Relaxed surfaces of GeAlF5 (P212121)

Miller indices refer to the conventional cell with roughly a = 13.6 Å, b = 5.1 Å, c = 5.0 Å. A slab's termination, or an adsorbate's site, needn't be the most stable one. Unless it was free, the lattice is the bulk crystal's, which may come from another functional.

A (100) slab (4 Al, 20 F and 4 Ge atoms), relaxed in r2SCAN:
28
Lattice="5.0987 0 0 0 5.2402 0 0 0 25.0234" pbc="T T F"
Ge 5.058 3.014 6.999
F 3.623 1.777 7.072
F 2.708 4.598 7.158
F 1.085 1.438 7.264
Al 2.541 0.744 8.155
F 4.944 3.191 8.888
F 4.007 0.297 9.16
F 2.397 2.183 9.275
F 1.439 5.112 9.315
Al 5.079 4.519 10.183
F 3.612 3.78 10.992
F 1.014 3.353 11.15
Ge 2.531 2.191 11.251
F 0.117 0.485 11.433
F 2.432 3.105 13.59
Ge 0.019 4.811 13.772
F 1.535 0.733 13.874
F 4.036 1.16 14.031
Al 2.569 1.899 14.84
F 1.111 2.492 15.709
F 0.152 4.803 15.749
F 3.641 2.917 15.864
F 2.704 0.571 16.135
Al 0.008 3.364 16.868
F 1.465 4.058 17.76
F 4.94 1.978 17.866
Ge 2.59 0.393 18.024
F 4.025 4.397 17.952
